Relaxed structures from a DFT study of 3-hexyne adsorbed on W(110), with half a layer of O in threefold hollows (2×1)

They can include metastable forms and reference structures, such as a clean host or a free molecule. Learned potentials proposed many of the starting structures, and made any amorphous part.

A slab (C6H10O8W64), relaxed in r2SCAN+rVV10 with the first 32 atoms held:
88
Lattice="10.9511 0 0 -3.6504 10.3248 0 0 0 32" pbc="T T F"
W 0.913 1.291 5
W 3.65 1.291 5
W 6.388 1.291 5
W 9.126 1.291 5
W 0 3.872 5
W 2.738 3.872 5
W 5.476 3.872 5
W 8.213 3.872 5
W -0.913 6.453 5
W 1.825 6.453 5
W 4.563 6.453 5
W 7.301 6.453 5
W -1.825 9.034 5
W 0.913 9.034 5
W 3.65 9.034 5
W 6.388 9.034 5
W 0 0 7.235
W 2.738 0 7.235
W 5.476 0 7.235
W 8.213 0 7.235
W -0.913 2.581 7.235
W 1.825 2.581 7.235
W 4.563 2.581 7.235
W 7.301 2.581 7.235
W -1.825 5.162 7.235
W 0.913 5.162 7.235
W 3.65 5.162 7.235
W 6.388 5.162 7.235
W -2.738 7.744 7.235
W 0 7.744 7.235
W 2.738 7.744 7.235
W 5.476 7.744 7.235
W 0.902 1.301 9.502
W 3.635 1.303 9.458
W 6.379 1.3 9.505
W 9.104 1.31 9.457
W -0.022 3.886 9.489
W 2.715 3.867 9.456
W 5.467 3.861 9.457
W 8.184 3.893 9.48
W -0.93 6.469 9.513
W 1.811 6.466 9.468
W 4.552 6.461 9.478
W 7.287 6.465 9.477
W 0.905 9.047 9.465
W -1.825 9.056 9.501
W 3.631 9.055 9.49
W 6.376 9.052 9.473
W 9.942 2.692 11.647
W 3.595 5.176 11.581
W 5.383 0.047 11.668
W 10.86 0.113 11.665
W 1.84 2.545 11.715
W 7.309 2.566 11.721
W 4.483 2.687 11.651
W 0.918 5.145 11.715
W 6.334 5.176 11.72
W 9.037 5.276 11.734
W 5.489 7.726 11.662
W -0.033 7.771 11.685
W 2.666 7.799 11.71
W 8.098 7.822 11.737
W -0.907 10.297 11.717
W 4.578 10.309 11.709
O 6.801 0.897 12.849
O 1.327 0.903 12.871
O 0.454 3.468 12.872
O 5.917 3.466 12.901
O -0.391 6.129 12.862
O 2.405 6.079 12.885
O -1.365 8.689 12.916
O 4.132 8.67 12.87
C 7.738 6.054 13.282
C 6.579 6.886 13.342
H 9.041 4.598 14.2
C 8.334 5.381 14.516
H 5.996 9.425 14.531
H 4.909 7.246 14.65
C 5.998 7.263 14.7
H 7.524 4.826 15.005
H -1.182 6.941 14.981
C 6.457 8.652 15.149
H 7.54 8.765 15.072
H 6.293 6.513 15.439
C -1.896 6.302 15.498
H 8.358 6.936 16.042
H -1.349 5.7 16.226
H 6.163 8.835 16.184

A slab (C6H10O8W64), relaxed in r2SCAN+rVV10 with the first 32 atoms held:
88
Lattice="10.9511 0 0 -3.6504 10.3248 0 0 0 32" pbc="T T F"
W 0.913 1.291 5
W 3.65 1.291 5
W 6.388 1.291 5
W 9.126 1.291 5
W 0 3.872 5
W 2.738 3.872 5
W 5.476 3.872 5
W 8.213 3.872 5
W -0.913 6.453 5
W 1.825 6.453 5
W 4.563 6.453 5
W 7.301 6.453 5
W -1.825 9.034 5
W 0.913 9.034 5
W 3.65 9.034 5
W 6.388 9.034 5
W 0 0 7.235
W 2.738 0 7.235
W 5.476 0 7.235
W 8.213 0 7.235
W -0.913 2.581 7.235
W 1.825 2.581 7.235
W 4.563 2.581 7.235
W 7.301 2.581 7.235
W -1.825 5.162 7.235
W 0.913 5.162 7.235
W 3.65 5.162 7.235
W 6.388 5.162 7.235
W -2.738 7.744 7.235
W 0 7.744 7.235
W 2.738 7.744 7.235
W 5.476 7.744 7.235
W 0.904 1.301 9.5
W 3.637 1.302 9.456
W 6.379 1.299 9.505
W 9.104 1.311 9.457
W -0.024 3.886 9.488
W 2.717 3.867 9.456
W 5.47 3.863 9.463
W 8.183 3.893 9.479
W -0.93 6.47 9.513
W 1.81 6.465 9.466
W 4.555 6.46 9.479
W 7.287 6.464 9.479
W 0.904 9.045 9.466
W -1.823 9.056 9.499
W 3.63 9.055 9.488
W 6.377 9.052 9.473
W 9.94 2.691 11.64
W 3.603 5.176 11.578
W 5.383 0.044 11.668
W 10.861 0.114 11.663
W 1.844 2.541 11.709
W 7.307 2.569 11.719
W 4.485 2.686 11.653
W 0.916 5.145 11.711
W 6.35 5.181 11.749
W 9.037 5.275 11.736
W 5.486 7.722 11.657
W -0.039 7.763 11.69
W 2.66 7.795 11.706
W 8.098 7.824 11.737
W -0.905 10.292 11.717
W 4.577 10.308 11.707
O 6.801 0.899 12.847
O 1.328 0.9 12.868
O 0.468 3.463 12.862
O 5.904 3.463 12.907
O -0.398 6.109 12.872
O 2.399 6.075 12.879
O -1.368 8.684 12.92
O 4.122 8.671 12.859
C 7.773 6.071 13.337
C 6.626 6.936 13.335
H -1.314 3.927 14.32
H 5.492 8.325 14.531
H 7.941 3.556 14.697
C 8.381 5.688 14.694
H 4.213 6.242 14.658
C 6.043 7.397 14.669
H -1.694 6.327 14.838
C 8.774 4.229 14.913
C 5.107 6.353 15.275
H 5.582 5.371 15.35
H 6.866 7.632 15.35
H 7.67 5.945 15.476
H 9.051 4.092 15.962
H 4.789 6.658 16.273

A slab (O8W64), relaxed in r2SCAN+rVV10 with the first 32 atoms held:
72
Lattice="10.9511 0 0 -3.6504 10.3248 0 0 0 25" pbc="T T F"
W 0.913 1.291 5
W 3.65 1.291 5
W 6.388 1.291 5
W 9.126 1.291 5
W 0 3.872 5
W 2.738 3.872 5
W 5.476 3.872 5
W 8.213 3.872 5
W -0.913 6.453 5
W 1.825 6.453 5
W 4.563 6.453 5
W 7.301 6.453 5
W -1.825 9.034 5
W 0.913 9.034 5
W 3.65 9.034 5
W 6.388 9.034 5
W 0 0 7.235
W 2.738 0 7.235
W 5.476 0 7.235
W 8.213 0 7.235
W -0.913 2.581 7.235
W 1.825 2.581 7.235
W 4.563 2.581 7.235
W 7.301 2.581 7.235
W -1.825 5.162 7.235
W 0.913 5.162 7.235
W 3.65 5.162 7.235
W 6.388 5.162 7.235
W -2.738 7.744 7.235
W 0 7.744 7.235
W 2.738 7.744 7.235
W 5.476 7.744 7.235
W 7.283 6.464 9.45
W 0.898 1.297 9.5
W 3.637 1.299 9.464
W 6.38 1.301 9.506
W 9.103 1.308 9.462
W -0.017 3.879 9.49
W 2.719 3.87 9.464
W 5.476 3.875 9.48
W 8.195 3.888 9.467
W -0.924 6.46 9.497
W 1.808 6.464 9.478
W 4.548 6.468 9.488
W -1.835 9.047 9.498
W 0.902 9.042 9.467
W 6.366 9.048 9.476
W 3.628 9.057 9.492
W 3.604 5.176 11.604
W 5.486 7.716 11.639
W 5.385 0.043 11.669
W 10.857 0.113 11.674
W 1.838 2.553 11.716
W 7.32 2.571 11.721
W 4.476 2.675 11.671
W 9.944 2.68 11.653
W 0.91 5.149 11.731
W 6.359 5.174 11.692
W 9.035 5.271 11.658
W -0.04 7.763 11.687
W 2.649 7.786 11.726
W 8.1 7.821 11.675
W -0.898 10.313 11.721
W 4.573 10.316 11.71
O 1.334 0.909 12.87
O 6.793 0.908 12.851
O 0.445 3.473 12.866
O 5.898 3.536 12.862
O -0.483 6.113 12.855
O 2.394 6.08 12.893
O 4.169 8.644 12.854
O -1.436 8.674 12.862

A slab (C6H10O8W64), relaxed in rev-vdW-DF2 with the first 32 atoms held:
88
Lattice="10.9873 0 0 -3.6624 10.3589 0 0 0 32.1056" pbc="T T F"
W 0.916 1.295 5.017
W 3.662 1.295 5.017
W 6.409 1.295 5.017
W 9.156 1.295 5.017
W 0 3.885 5.017
W 2.747 3.885 5.017
W 5.494 3.885 5.017
W 8.24 3.885 5.017
W -0.916 6.474 5.017
W 1.831 6.474 5.017
W 4.578 6.474 5.017
W 7.325 6.474 5.017
W -1.831 9.064 5.017
W 0.916 9.064 5.017
W 3.662 9.064 5.017
W 6.409 9.064 5.017
W 0 0 7.259
W 2.747 0 7.259
W 5.494 0 7.259
W 8.24 0 7.259
W -0.916 2.59 7.259
W 1.831 2.59 7.259
W 4.578 2.59 7.259
W 7.325 2.59 7.259
W -1.831 5.179 7.259
W 0.916 5.179 7.259
W 3.662 5.179 7.259
W 6.409 5.179 7.259
W -2.747 7.77 7.259
W 0 7.77 7.259
W 2.747 7.77 7.259
W 5.494 7.77 7.259
W 0.904 1.305 9.531
W 3.645 1.309 9.488
W 6.4 1.304 9.536
W 9.133 1.316 9.486
W -0.024 3.899 9.518
W 2.722 3.881 9.484
W 5.483 3.873 9.486
W 8.209 3.906 9.508
W -0.933 6.49 9.542
W 1.816 6.49 9.497
W 4.567 6.483 9.505
W 7.31 6.489 9.506
W -1.831 9.085 9.531
W 0.906 9.079 9.493
W 3.641 9.085 9.519
W 6.397 9.083 9.504
W 3.607 5.194 11.615
W 5.395 0.052 11.705
W 10.89 0.122 11.702
W 1.842 2.558 11.749
W 4.495 2.702 11.687
W 9.973 2.711 11.683
W 0.917 5.168 11.749
W -0.04 7.797 11.719
W 2.663 7.827 11.746
W 5.497 7.755 11.69
W -0.917 10.335 11.75
W 4.587 10.345 11.741
W 7.329 2.58 11.753
W 6.35 5.201 11.756
W 9.063 5.298 11.768
W 8.117 7.854 11.78
O 1.334 0.91 12.918
O 6.823 0.903 12.892
O 0.458 3.483 12.918
O 5.94 3.483 12.945
O -0.398 6.149 12.906
O 2.415 6.1 12.93
O 4.143 8.7 12.91
O -1.368 8.721 12.96
C 7.757 6.072 13.324
C 6.595 6.91 13.379
H 9.037 4.584 14.243
C 8.339 5.386 14.563
H 6.02 9.457 14.581
H 4.904 7.267 14.678
C 6.001 7.282 14.737
H -1.156 6.9 15.049
H 7.511 4.839 15.05
C 6.457 8.668 15.212
H 7.551 8.776 15.174
H 6.286 6.517 15.478
C -1.909 6.286 15.557
H 8.392 6.954 16.091
H 6.126 8.846 16.245
H -1.395 5.662 16.302

A slab (C6H10O8W64), relaxed in vdW-DF2 with the first 32 atoms held:
88
Lattice="11.2424 0 0 -3.7475 10.5994 0 0 0 32.8512" pbc="T T F"
W 0.937 1.325 5.133
W 3.747 1.325 5.133
W 6.558 1.325 5.133
W 9.369 1.325 5.133
W 0 3.975 5.133
W 2.811 3.975 5.133
W 5.622 3.975 5.133
W 8.431 3.975 5.133
W -0.937 6.625 5.133
W 1.873 6.625 5.133
W 4.684 6.625 5.133
W 7.495 6.625 5.133
W -1.874 9.274 5.133
W 0.937 9.274 5.133
W 3.747 9.274 5.133
W 6.558 9.274 5.133
W 0 0 7.427
W 2.811 0 7.427
W 5.622 0 7.427
W 8.431 0 7.427
W -0.937 2.65 7.427
W 1.873 2.65 7.427
W 4.684 2.65 7.427
W 7.495 2.65 7.427
W -1.874 5.299 7.427
W 0.937 5.299 7.427
W 3.747 5.299 7.427
W 6.558 5.299 7.427
W -2.811 7.95 7.427
W 0 7.95 7.427
W 2.811 7.95 7.427
W 5.622 7.95 7.427
W 3.732 1.34 9.712
W 9.346 1.346 9.708
W -0.026 3.993 9.745
W 2.785 3.97 9.703
W 5.612 3.961 9.707
W 8.398 3.996 9.731
W 1.858 6.641 9.72
W 4.677 6.634 9.732
W 7.48 6.639 9.728
W 0.927 9.289 9.713
W 3.73 9.294 9.746
W 6.545 9.294 9.727
W 0.928 1.337 9.756
W 6.551 1.333 9.761
W -0.955 6.641 9.769
W -1.872 9.297 9.758
W 3.698 5.303 11.879
W 5.521 0.04 11.982
W 11.139 0.124 11.972
W 1.901 2.611 12.025
W 7.518 2.628 12.029
W 4.59 2.776 11.963
W 10.191 2.779 11.956
W 0.941 5.281 12.02
W 6.501 5.313 12.029
W 9.26 5.425 12.042
W 5.655 7.913 11.976
W -0.025 7.976 11.994
W 2.707 8.021 12.013
W 8.304 8.045 12.044
W -0.915 10.57 12.03
W 4.718 10.575 12.018
O 1.367 0.921 13.196
O 6.981 0.907 13.171
O 6.088 3.544 13.228
O 0.471 3.554 13.195
O 2.501 6.234 13.209
O -0.409 6.283 13.189
O -1.392 8.92 13.245
O 4.257 8.883 13.186
C 7.925 6.21 13.668
C 6.767 7.041 13.721
H 9.21 4.74 14.633
C 8.518 5.537 14.931
H 5.041 7.372 14.991
H 6.096 9.588 14.996
C 6.127 7.399 15.08
H 7.699 5.018 15.441
H -1.229 7.069 15.388
C 6.542 8.799 15.602
H 7.626 8.934 15.592
H 6.399 6.64 15.819
C -1.97 6.467 15.911
H 8.595 7.134 16.441
H 6.19 8.928 16.628
H -1.45 5.856 16.652
